Relaxed crystal structures

Ti3ReO (Cmcm), relaxed in r2SCAN:
{"group": "Cmcm", "cell": {"a": 3.074, "b": 10.913, "c": 8.147}, "sites": [["Ti", "4c", 0, 0.0455, 0.25], ["Ti", "8f", 0, 0.3661, 0.0513], ["Re", "4c", 0, 0.7368, 0.25], ["O", "4a", 0, 0, 0]]}

V3NiO (Cmcm), relaxed in r2SCAN:
{"group": "Cmcm", "cell": {"a": 2.766, "b": 10.213, "c": 8.007}, "sites": [["V", "4c", 0, 0.0341, 0.25], ["V", "8f", 0, 0.3562, 0.0399], ["Ni", "4c", 0, 0.7478, 0.25], ["O", "4a", 0, 0, 0]]}

V3NiO (Cmcm), no spin, relaxed in r2SCAN:
{"group": "Cmcm", "cell": {"a": 2.75, "b": 10.136, "c": 7.918}, "sites": [["V", "4c", 0, 0.039, 0.25], ["V", "8f", 0, 0.3571, 0.0415], ["Ni", "4c", 0, 0.7467, 0.25], ["O", "4a", 0, 0, 0]]}

Hf3CO (R3m), relaxed in r2SCAN:
{"group": "R3m", "cell": {"a": 3.241, "c": 23.566}, "sites": [["Hf", "3a", 0, 0, 0], ["Hf", "3a", 0, 0, 0.7757], ["Hf", "3a", 0, 0, 0.2136], ["C", "3a", 0, 0, 0.3838], ["O", "3a", 0, 0, 0.6073]]}

Ru3BeO (P3m1), relaxed in r2SCAN:
{"group": "P3m1", "cell": {"a": 2.699, "c": 69.265}, "sites": [["Ru", "1a", 0, 0, 0], ["Ru", "1b", "1/3", "2/3", 0.0301], ["Ru", "1a", 0, 0, 0.0607], ["Ru", "1b", "1/3", "2/3", 0.0918], ["Ru", "1a", 0, 0, 0.1226], ["Ru", "1b", "1/3", "2/3", 0.1532], ["Ru", "1a", 0, 0, 0.1841], ["Ru", "1b", "1/3", "2/3", 0.2149], ["Ru", "1a", 0, 0, 0.2457], ["Ru", "1b", "1/3", "2/3", 0.2765], ["Ru", "1a", 0, 0, 0.3073], ["Ru", "1b", "1/3", "2/3", 0.3381], ["Ru", "1a", 0, 0, 0.3689], ["Ru", "1b", "1/3", "2/3", 0.3997], ["Ru", "1a", 0, 0, 0.4305], ["Ru", "1b", "1/3", "2/3", 0.4613], ["Ru", "1a", 0, 0, 0.4921], ["Ru", "1b", "1/3", "2/3", 0.5229], ["Ru", "1a", 0, 0, 0.5538], ["Ru", "1b", "1/3", "2/3", 0.5845], ["Ru", "1a", 0, 0, 0.6152], ["Ru", "1b", "1/3", "2/3", 0.6464], ["Ru", "1a", 0, 0, 0.6772], ["Ru", "1b", "1/3", "2/3", 0.7065], ["O", "1b", "1/3", "2/3", 0.7371], ["Be", "1c", "2/3", "1/3", 0.7442], ["O", "1c", "2/3", "1/3", 0.7683], ["Be", "1b", "1/3", "2/3", 0.7758], ["O", "1b", "1/3", "2/3", 0.7998], ["Be", "1c", "2/3", "1/3", 0.8073], ["O", "1c", "2/3", "1/3", 0.8313], ["Be", "1b", "1/3", "2/3", 0.8388], ["O", "1b", "1/3", "2/3", 0.8628], ["Be", "1c", "2/3", "1/3", 0.8703], ["O", "1c", "2/3", "1/3", 0.8943], ["Be", "1b", "1/3", "2/3", 0.9018], ["O", "1b", "1/3", "2/3", 0.9258], ["Be", "1c", "2/3", "1/3", 0.9333], ["O", "1c", "2/3", "1/3", 0.9574], ["Be", "1b", "1/3", "2/3", 0.9652]]}

Ru3BeO (P3m1), no spin, relaxed in r2SCAN:
{"group": "P3m1", "cell": {"a": 2.698, "c": 69.473}, "sites": [["Ru", "1a", 0, 0, 0], ["Ru", "1b", "1/3", "2/3", 0.0299], ["Ru", "1a", 0, 0, 0.0604], ["Ru", "1b", "1/3", "2/3", 0.0915], ["Ru", "1a", 0, 0, 0.1222], ["Ru", "1b", "1/3", "2/3", 0.1528], ["Ru", "1a", 0, 0, 0.1836], ["Ru", "1b", "1/3", "2/3", 0.2143], ["Ru", "1a", 0, 0, 0.245], ["Ru", "1b", "1/3", "2/3", 0.2757], ["Ru", "1a", 0, 0, 0.3064], ["Ru", "1b", "1/3", "2/3", 0.3372], ["Ru", "1a", 0, 0, 0.3679], ["Ru", "1b", "1/3", "2/3", 0.3986], ["Ru", "1a", 0, 0, 0.4294], ["Ru", "1b", "1/3", "2/3", 0.4601], ["Ru", "1a", 0, 0, 0.4908], ["Ru", "1b", "1/3", "2/3", 0.5215], ["Ru", "1a", 0, 0, 0.5523], ["Ru", "1b", "1/3", "2/3", 0.583], ["Ru", "1a", 0, 0, 0.6135], ["Ru", "1b", "1/3", "2/3", 0.6446], ["Ru", "1a", 0, 0, 0.6753], ["Ru", "1b", "1/3", "2/3", 0.7046], ["O", "1b", "1/3", "2/3", 0.7352], ["Be", "1c", "2/3", "1/3", 0.7422], ["O", "1c", "2/3", "1/3", 0.7662], ["Be", "1b", "1/3", "2/3", 0.7737], ["O", "1b", "1/3", "2/3", 0.7977], ["Be", "1c", "2/3", "1/3", 0.8051], ["O", "1c", "2/3", "1/3", 0.8291], ["Be", "1b", "1/3", "2/3", 0.8366], ["O", "1b", "1/3", "2/3", 0.8605], ["Be", "1c", "2/3", "1/3", 0.868], ["O", "1c", "2/3", "1/3", 0.8919], ["Be", "1b", "1/3", "2/3", 0.8994], ["O", "1b", "1/3", "2/3", 0.9233], ["Be", "1c", "2/3", "1/3", 0.9307], ["O", "1c", "2/3", "1/3", 0.9548], ["Be", "1a", 0, 0, 0.9624]]}

Ti3IrO (Pnma), relaxed in r2SCAN:
{"group": "Pnma", "cell": {"a": 5.778, "b": 8.078, "c": 5.785}, "sites": [["Ti", "4c", 0.4949, 0.25, 0.0741], ["Ti", "8d", 0.2686, 0.0403, 0.7306], ["Ir", "4c", 0.0161, 0.25, 0.9947], ["O", "4b", 0, 0, 0.5]]}

Ti2O (Pnnm), no spin, relaxed in r2SCAN:
{"group": "Pnnm", "cell": {"a": 4.724, "b": 5.26, "c": 2.908}, "sites": [["Ti", "4g", 0.2378, 0.3392, 0], ["O", "2a", 0, 0, 0]]}

Ti3BO (Pmn21), relaxed in r2SCAN:
{"group": "Pmn2_1", "cell": {"a": 2.957, "b": 30.029, "c": 5.232}, "sites": [["Ti", "2a", 0, 0, 0.3398], ["Ti", "2a", 0, 0.1076, 0.3405], ["Ti", "2a", 0, 0.1856, 0.6634], ["Ti", "2a", 0, 0.2636, 0.335], ["Ti", "2a", 0, 0.3447, 0.6587], ["Ti", "2a", 0, 0.4199, 0.334], ["Ti", "2a", 0, 0.5016, 0.6593], ["Ti", "2a", 0, 0.577, 0.3336], ["Ti", "2a", 0, 0.6586, 0.6581], ["Ti", "2a", 0, 0.7344, 0.3333], ["Ti", "2a", 0, 0.8149, 0.654], ["Ti", "2a", 0, 0.8919, 0.3392], ["B", "2a", 0, 0.0544, 0.0056], ["B", "2a", 0, 0.0544, 0.6733], ["B", "2a", 0, 0.9455, 0.0058], ["B", "2a", 0, 0.9456, 0.6734], ["O", "2a", 0, 0.225, 0.0005], ["O", "2a", 0, 0.3823, -0.0033], ["O", "2a", 0, 0.5393, -0.0031], ["O", "2a", 0, 0.6964, -0.0018]]}

Ti3BO (Pmn21), relaxed in PBEsol:
{"group": "Pmn2_1", "cell": {"a": 2.944, "b": 29.767, "c": 5.194}, "sites": [["Ti", "2a", 0, 0, 0.3392], ["Ti", "2a", 0, 0.1074, 0.3398], ["Ti", "2a", 0, 0.1855, 0.6623], ["Ti", "2a", 0, 0.2635, 0.335], ["Ti", "2a", 0, 0.3443, 0.6591], ["Ti", "2a", 0, 0.4201, 0.3345], ["Ti", "2a", 0, 0.5013, 0.6601], ["Ti", "2a", 0, 0.5773, 0.3342], ["Ti", "2a", 0, 0.6584, 0.6588], ["Ti", "2a", 0, 0.7349, 0.3333], ["Ti", "2a", 0, 0.8148, 0.6536], ["Ti", "2a", 0, 0.892, 0.3387], ["B", "2a", 0, 0.0544, 0.0049], ["B", "2a", 0, 0.0543, 0.6728], ["B", "2a", 0, 0.9456, 0.0053], ["B", "2a", 0, 0.9456, 0.6729], ["O", "2a", 0, 0.2249, -0.0007], ["O", "2a", 0, 0.3821, -0.003], ["O", "2a", 0, 0.5393, -0.0026], ["O", "2a", 0, 0.6966, -0.0017]]}

Ti3BO (Pnma), relaxed in r2SCAN:
{"group": "Pnma", "cell": {"a": 16.426, "b": 2.984, "c": 4.691}, "sites": [["Ti", "4c", 0.0627, 0.25, 0.1248], ["Ti", "4c", 0.1187, 0.75, 0.6247], ["Ti", "4c", 0.2231, 0.75, 0.137], ["B", "4c", 0.0103, 0.25, 0.5917], ["O", "4c", 0.1697, 0.25, 0.8857]]}

Ti3BO (Pmn21), no spin, relaxed in r2SCAN:
{"group": "Pmn2_1", "cell": {"a": 2.981, "b": 16.5, "c": 4.671}, "sites": [["Ti", "2a", 0, 0.972, 0.375], ["Ti", "2a", 0, 0.1558, 0.1251], ["Ti", "2a", 0, 0.7899, 0.1197], ["Ti", "2a", 0, 0.6854, 0.6326], ["Ti", "2a", 0, 0.3686, 0.6361], ["Ti", "2a", 0, 0.4726, 0.1157], ["B", "2a", 0, 0.9199, 0.8999], ["B", "2a", 0, 0.1014, 0.5883], ["O", "2a", 0, 0.2608, 0.8824], ["O", "2a", 0, 0.5794, 0.8753]]}

Hf3BO (Pnma), relaxed in r2SCAN:
{"group": "Pnma", "cell": {"a": 17.685, "b": 3.185, "c": 5.078}, "sites": [["Hf", "4c", 0.0618, 0.25, 0.13], ["Hf", "4c", 0.1176, 0.75, 0.6236], ["Hf", "4c", 0.2226, 0.75, 0.1431], ["B", "4c", 0.0115, 0.25, 0.584], ["O", "4c", 0.1679, 0.25, 0.8877]]}

Ti3BO (P21/c), relaxed in r2SCAN:
{"group": "P2_1/c", "cell": {"a": 6.043, "b": 4.664, "c": 16.285, "beta": 90.49}, "sites": [["Ti", "4e", 0.1249, 0.1225, 0.0657], ["Ti", "4e", 0.6282, 0.1193, 0.0661], ["Ti", "4e", 0.3766, 0.622, 0.1193], ["Ti", "4e", 0.878, 0.6265, 0.1185], ["Ti", "4e", 0.3748, 0.132, 0.2233], ["Ti", "4e", 0.8751, 0.1143, 0.2231], ["B", "4e", 0.127, 0.5936, 0.0097], ["B", "4e", 0.6233, 0.6033, 0.0088], ["O", "4e", 0.1302, 0.8747, 0.1723], ["O", "4e", 0.6301, 0.371, 0.1725]]}
